Relaxed surfaces of MoSc2C3 (P-3m1)

Miller indices refer to the conventional cell with roughly a = 3.2 Å, c = 7.7 Å. A slab's termination, or an adsorbate's site, needn't be the most stable one. Unless it was free, the lattice is the bulk crystal's, which may come from another functional.

A (01-11) slab (30 C, 10 Mo and 20 Sc atoms), relaxed in r2SCAN:
60
Lattice="6.3473 0 0 -1.5868 8.4155 0 0 0 27.8888" pbc="T T F"
Sc 4.821 5.931 7.605
Sc 1.508 5.973 7.606
C -0.02 7.388 8.125
C 3.179 7.21 8.221
C 0.001 4.831 8.817
Mo 3.183 0.125 9.036
Mo 6.32 0.059 9.035
C 1.629 1.49 9.229
C 4.719 1.479 9.217
C 1.328 4.695 9.432
C 5.02 4.676 9.425
Sc 3.175 3.069 9.529
Sc 0.004 2.825 9.718
Sc 3.166 6.193 10.369
Sc 0.004 6.328 10.547
C 4.731 7.859 10.85
C 1.606 7.893 10.887
Mo 1.672 0.975 11.506
Mo 4.687 0.967 11.525
C 3.176 2.393 11.74
C 0.003 2.345 11.855
Sc 1.58 4.003 12.238
Sc 4.768 3.997 12.237
C 3.178 5.532 12.498
C -0.005 5.545 12.57
Sc 1.594 7.106 13.084
Sc 4.752 7.075 13.08
C 1.585 0.332 13.487
C 4.764 0.327 13.482
Mo 0.013 1.741 13.855
Mo 3.16 1.849 14.034
C 1.589 3.258 14.402
C 4.757 3.264 14.406
Sc -0.007 4.9 14.804
Sc 3.182 4.931 14.809
C 1.592 6.461 15.319
C 4.756 6.474 15.39
Sc 0.007 8.003 15.651
Sc 3.166 8.009 15.652
C 3.17 1.246 16.034
C -0.002 1.197 16.149
Mo 1.502 2.615 16.383
Mo 4.834 2.624 16.364
C -0.02 4.113 17.002
C 3.203 4.147 17.039
Sc 1.583 5.678 17.341
Sc 4.769 5.813 17.52
Sc 3.169 0.765 18.17
Sc -0.001 0.522 18.36
C 0.259 7.311 18.457
C 2.914 7.33 18.464
C 1.544 2.101 18.66
C 4.802 2.111 18.672
Mo -0.01 3.465 18.853
Mo 3.201 3.532 18.853
C 1.585 7.175 19.072
C 4.755 4.796 19.667
C 1.607 4.618 19.764
Sc 0.078 6.033 20.283
Sc 3.113 6.075 20.284

A (01-11) slab (15 C, 5 Mo and 10 Sc atoms), relaxed in r2SCAN with the first 11 atoms held:
30
Lattice="3.1737 0 0 -1.5868 8.4155 0 0 0 27.4977" pbc="T T F"
Mo 0 1.795 11.779
C 1.587 3.224 12.254
Sc 0 4.897 12.646
C 1.587 6.452 13.078
Sc 0 8.007 13.51
C 0 1.264 13.901
Mo 1.587 2.693 14.376
C 0 4.121 14.852
Sc 1.587 5.795 15.243
C 0 7.349 15.675
Sc 0 0.489 16.107
Sc 0 3.194 7.459
C 1.587 4.561 7.708
Sc 0 6.178 8.255
C 1.587 7.945 8.716
Mo 1.587 0.769 9.372
C 0 2.306 9.597
Sc 1.587 3.947 10.012
C 0 5.518 10.387
Sc 1.587 7.018 10.924
C 1.587 0.316 11.263
C 1.587 2.151 16.493
Mo -0.001 3.526 16.846
C 1.588 5.041 17.437
Sc 0.001 6.751 17.935
C 1.587 8.361 18.33
Sc 1.587 1.427 18.714
C 0 2.974 19.033
Mo 1.587 4.454 19.314
C 0 5.499 19.92
